Relaxed crystal structures

TiTa3N4 (P-6m2), relaxed in r2SCAN:
{"group": "P-6m2", "cell": {"a": 5.852, "c": 2.84}, "sites": [["Ti", "1a", 0, 0, 0], ["Ta", "3j", 0.4983, 0.5017, 0], ["N", "1f", "2/3", "1/3", 0.5], ["N", "3k", 0.1663, 0.8337, 0.5]]}

Ta3VN4 (P-6m2), relaxed in r2SCAN:
{"group": "P-6m2", "cell": {"a": 5.786, "c": 2.834}, "sites": [["V", "1a", 0, 0, 0], ["Ta", "3j", 0.4989, 0.5011, 0], ["N", "1f", "2/3", "1/3", 0.5], ["N", "3k", 0.1643, 0.8357, 0.5]]}

Ta3WN4 (P-6m2), relaxed in PBEsol:
{"group": "P-6m2", "cell": {"a": 5.817, "c": 2.857}, "sites": [["W", "1a", 0, 0, 0], ["Ta", "3j", 0.5, 0.5, 0], ["N", "1f", "2/3", "1/3", 0.5], ["N", "3k", 0.1654, 0.8346, 0.5]]}

Ta3NbN4 (P-62m), relaxed in r2SCAN:
{"group": "P-62m", "cell": {"a": 10.414, "c": 2.905}, "sites": [["Ta", "1a", 0, 0, 0], ["Nb", "3f", 0.4996, 0, 0], ["Ta", "2d", "1/3", "2/3", 0.5], ["Ta", "6k", 0.1669, 0.3332, 0.5], ["N", "3f", 0.1964, 0, 0], ["N", "3f", 0.697, 0, 0], ["N", "6j", 0.1975, 0.4998, 0]]}

Ta3VN4 (P-6m2), relaxed in r2SCAN:
{"group": "P-6m2", "cell": {"a": 2.899, "c": 11.283}, "sites": [["V", "1a", 0, 0, 0], ["Ta", "2g", 0, 0, 0.2429], ["Ta", "1b", 0, 0, 0.5], ["N", "2h", "1/3", "2/3", 0.1158], ["N", "2h", "1/3", "2/3", 0.3718]]}

TaNb3N4 (P-6m2), relaxed in r2SCAN:
{"group": "P-6m2", "cell": {"a": 2.949, "c": 11.518}, "sites": [["Ta", "1a", 0, 0, 0], ["Nb", "2g", 0, 0, 0.2501], ["Nb", "1b", 0, 0, 0.5], ["N", "2h", "1/3", "2/3", 0.1239], ["N", "2h", "1/3", "2/3", 0.375]]}

Ta3NbN4 (P-6m2), relaxed in r2SCAN:
{"group": "P-6m2", "cell": {"a": 2.94, "c": 11.532}, "sites": [["Nb", "1a", 0, 0, 0], ["Ta", "2g", 0, 0, 0.2499], ["Ta", "1b", 0, 0, 0.5], ["N", "2h", "1/3", "2/3", 0.1261], ["N", "2h", "1/3", "2/3", 0.3751]]}

TaNb3N4 (P-6), relaxed in r2SCAN:
{"group": "P-6", "cell": {"a": 10.44, "c": 2.906}, "sites": [["Nb", "1a", 0, 0, 0], ["Nb", "3j", 0.4996, -0.0001, 0], ["Nb", "1d", "1/3", "2/3", 0.5], ["Nb", "1f", "2/3", "1/3", 0.5], ["Ta", "3k", 0.1673, 0.3334, 0.5], ["Nb", "3k", 0.333, 0.1658, 0.5], ["N", "3j", 0.1948, -0.0025, 0], ["N", "3j", 0.6955, -0.0012, 0], ["N", "3j", 0.1957, 0.4981, 0], ["N", "3j", 0.4999, 0.1954, 0]]}

TaNb3N4 (P-6m2), relaxed in r2SCAN:
{"group": "P-6m2", "cell": {"a": 5.899, "c": 2.878}, "sites": [["Ta", "1a", 0, 0, 0], ["Nb", "3j", 0.4995, 0.5005, 0], ["N", "1d", "1/3", "2/3", 0.5], ["N", "3k", 0.8358, 0.1642, 0.5]]}
